Relaxed structures: Fm-3m MgO(100) on Fm-3m ScN(100)

5 cells of MgO(100) on 4 of ScN(100), with [031] along [011]; the film is strained by −3.8% and −3.8% in the plane and +2.4% along its normal. The learned potential PET-MAD placed the film on the substrate, for up to three pairs of terminations. DFT then relaxed up to 6 Å on each side of the interface, with the rest of the substrate held and the rest of the film rigid, and the same atoms of each slab alone.

The interface (45 Mg, 40 N, 45 O and 40 Sc atoms), relaxed in r2SCAN+rVV10:
170
Lattice="6.3688 0 0 0 6.3688 0 0 0 53.76" pbc="T T F"
N 0 3.183 6.83
N 3.185 3.183 6.83
N 0 6.367 6.83
N 3.185 6.367 6.83
Sc 1.592 1.591 6.858
Sc 4.777 1.591 6.858
Sc 1.592 4.775 6.858
Sc 4.777 4.775 6.858
Sc 0.003 0 9.031
Sc 3.187 0 9.031
N 1.591 1.591 9.015
N 4.775 1.591 9.015
Sc 0.003 3.185 9.031
Sc 3.187 3.185 9.031
N 1.591 4.775 9.015
N 4.775 4.775 9.015
N 0 0 11.25
N 3.184 0 11.25
Sc 1.592 1.592 11.25
Sc 4.777 1.592 11.25
N 0 3.184 11.25
N 3.184 3.184 11.25
Sc 1.592 4.777 11.25
Sc 4.777 4.777 11.25
Sc 0 0 13.502
Sc 3.184 0 13.502
N 1.592 1.592 13.502
N 4.777 1.592 13.502
Sc 0 3.184 13.502
Sc 3.184 3.184 13.502
N 1.592 4.777 13.502
N 4.777 4.777 13.502
N 0 0 15.754
N 3.184 0 15.754
Sc 1.592 1.592 15.754
Sc 4.777 1.592 15.754
N 0 3.184 15.754
N 3.184 3.184 15.754
Sc 1.592 4.777 15.754
Sc 4.777 4.777 15.754
Sc 0 0 18.005
Sc 3.184 0 18.005
N 1.592 1.592 18.005
N 4.777 1.592 18.005
Sc 0 3.184 18.005
Sc 3.184 3.184 18.005
N 1.592 4.777 18.005
N 4.777 4.777 18.005
N 0 0 20.257
N 3.184 0 20.257
Sc 1.592 1.592 20.257
Sc 4.777 1.592 20.257
N 0 3.184 20.257
N 3.184 3.184 20.257
Sc 1.592 4.777 20.257
Sc 4.777 4.777 20.257
Sc 6.367 0.001 22.489
N 1.592 1.592 22.488
N 4.778 1.593 22.48
Sc 0.001 3.186 22.488
Sc 3.187 3.183 22.487
N 1.592 4.776 22.48
N 4.777 4.778 22.495
Sc 3.183 6.367 22.487
N 6.355 0.003 24.736
Sc 1.602 1.591 24.726
Sc 4.771 1.598 24.727
N 0.004 3.199 24.737
N 3.2 3.181 24.734
Sc 1.598 4.771 24.727
Sc 4.769 4.779 24.732
N 3.178 6.355 24.735
Sc 6.314 0.053 26.889
N 1.601 1.58 26.898
N 4.791 1.609 26.885
Sc 3.245 3.131 26.946
Sc 0.053 3.232 26.898
N 1.597 4.756 26.889
Sc 3.118 6.312 26.928
N 4.77 4.799 27.003
Mg 4.663 4.921 29.453
O 3.958 3.03 29.659
O 2.759 5.615 29.697
O 5.314 0.446 29.782
Mg 2.065 3.68 29.84
O 0.171 4.262 29.763
Mg 3.371 1.138 29.866
O 1.449 1.758 29.938
Mg 5.898 2.35 29.878
Mg 0.854 6.207 29.899
Mg 5.28 0.443 31.963
O 3.384 1.123 31.968
Mg 1.456 1.757 31.987
O 5.891 2.379 31.974
Mg 3.999 3.049 31.985
O 2.093 3.682 31.965
Mg 0.159 4.293 31.964
O 4.64 4.926 32.01
Mg 2.764 5.573 31.977
O 0.836 6.19 31.979
O 5.284 0.475 34.13
Mg 3.373 1.113 34.13
O 1.458 1.751 34.116
Mg 5.911 2.384 34.127
O 4 3.022 34.134
Mg 2.093 3.666 34.13
O 0.185 4.292 34.131
Mg 4.644 4.933 34.135
O 2.733 5.576 34.133
Mg 0.823 6.204 34.126
Mg 5.28 0.476 36.277
O 3.369 1.113 36.277
Mg 1.458 1.75 36.277
O 5.917 2.386 36.277
Mg 4.006 3.023 36.277
O 2.095 3.66 36.277
Mg 0.185 4.297 36.277
O 4.643 4.934 36.277
Mg 2.732 5.571 36.277
O 0.822 6.208 36.277
O 5.28 0.476 38.419
Mg 3.369 1.113 38.419
O 1.458 1.75 38.419
Mg 5.917 2.386 38.419
O 4.006 3.023 38.419
Mg 2.095 3.66 38.419
O 0.185 4.297 38.419
Mg 4.643 4.934 38.419
O 2.732 5.571 38.419
Mg 0.822 6.208 38.419
Mg 5.28 0.476 40.562
O 3.369 1.113 40.562
Mg 1.458 1.75 40.562
O 5.917 2.386 40.562
Mg 4.006 3.023 40.562
O 2.095 3.66 40.562
Mg 0.185 4.297 40.562
O 4.643 4.934 40.562
Mg 2.732 5.571 40.562
O 0.822 6.208 40.562
O 5.278 0.475 42.687
Mg 3.367 1.112 42.708
O 1.457 1.749 42.687
Mg 5.915 2.385 42.708
O 4.004 3.023 42.687
Mg 2.093 3.659 42.708
O 0.183 4.296 42.687
Mg 4.641 4.933 42.708
O 2.73 5.57 42.687
Mg 0.82 6.207 42.708
Mg 5.276 0.474 44.846
O 3.366 1.111 44.826
Mg 1.455 1.748 44.846
O 5.913 2.385 44.826
Mg 4.003 3.022 44.846
O 2.092 3.659 44.826
Mg 0.181 4.295 44.846
O 4.639 4.933 44.826
Mg 2.729 5.569 44.846
O 0.818 6.206 44.826
O 5.276 0.474 46.991
Mg 3.365 1.111 46.982
O 1.455 1.748 46.991
Mg 5.912 2.384 46.982
O 4.002 3.021 46.991
Mg 2.091 3.658 46.982
O 0.181 4.295 46.991
Mg 4.639 4.932 46.982
O 2.728 5.569 46.991
Mg 0.818 6.206 46.982

The strained slab of Fm-3m MgO(100) alone (45 Mg and 45 O atoms), relaxed in r2SCAN+rVV10:
90
Lattice="6.3688 0 0 0 6.3688 0 0 0 30.24" pbc="T T F"
O 5.283 0.477 6.5
Mg 3.372 1.114 6.536
O 1.462 1.751 6.5
Mg 5.92 2.388 6.536
O 4.009 3.024 6.5
Mg 2.099 3.661 6.536
O 0.188 4.298 6.5
Mg 4.646 4.935 6.536
O 2.735 5.572 6.5
Mg 0.825 6.209 6.536
Mg 5.283 0.477 8.67
O 3.372 1.114 8.677
Mg 1.462 1.751 8.671
O 5.92 2.388 8.677
Mg 4.009 3.024 8.671
O 2.099 3.661 8.677
Mg 0.188 4.298 8.671
O 4.646 4.935 8.677
Mg 2.735 5.572 8.671
O 0.825 6.209 8.676
O 5.283 0.477 10.826
Mg 3.373 1.114 10.826
O 1.462 1.751 10.826
Mg 5.92 2.388 10.826
O 4.009 3.024 10.826
Mg 2.099 3.661 10.826
O 0.188 4.298 10.826
Mg 4.646 4.935 10.826
O 2.736 5.572 10.826
Mg 0.825 6.209 10.826
Mg 5.283 0.477 12.977
O 3.373 1.114 12.977
Mg 1.462 1.751 12.977
O 5.92 2.388 12.977
Mg 4.01 3.025 12.977
O 2.099 3.662 12.977
Mg 0.188 4.298 12.977
O 4.646 4.935 12.977
Mg 2.736 5.572 12.977
O 0.825 6.209 12.977
O 5.283 0.477 15.12
Mg 3.373 1.114 15.12
O 1.462 1.751 15.12
Mg 5.92 2.388 15.12
O 4.01 3.025 15.12
Mg 2.099 3.662 15.12
O 0.188 4.298 15.12
Mg 4.646 4.935 15.12
O 2.736 5.572 15.12
Mg 0.825 6.209 15.12
Mg 5.283 0.477 17.262
O 3.373 1.114 17.262
Mg 1.462 1.751 17.262
O 5.92 2.388 17.262
Mg 4.01 3.025 17.262
O 2.099 3.662 17.262
Mg 0.188 4.298 17.262
O 4.646 4.935 17.262
Mg 2.736 5.572 17.262
O 0.825 6.209 17.262
O 5.282 0.476 19.387
Mg 3.371 1.113 19.408
O 1.46 1.75 19.387
Mg 5.918 2.387 19.408
O 4.008 3.024 19.387
Mg 2.097 3.66 19.408
O 0.187 4.298 19.387
Mg 4.645 4.934 19.408
O 2.734 5.571 19.387
Mg 0.824 6.208 19.408
Mg 5.28 0.475 21.546
O 3.369 1.113 21.526
Mg 1.459 1.749 21.546
O 5.917 2.386 21.526
Mg 4.006 3.023 21.546
O 2.096 3.66 21.526
Mg 0.185 4.297 21.546
O 4.643 4.934 21.526
Mg 2.733 5.57 21.546
O 0.822 6.207 21.526
O 5.28 0.475 23.691
Mg 3.369 1.112 23.682
O 1.458 1.749 23.691
Mg 5.916 2.386 23.682
O 4.006 3.023 23.691
Mg 2.095 3.659 23.682
O 0.185 4.296 23.691
Mg 4.643 4.933 23.682
O 2.732 5.57 23.691
Mg 0.821 6.207 23.682
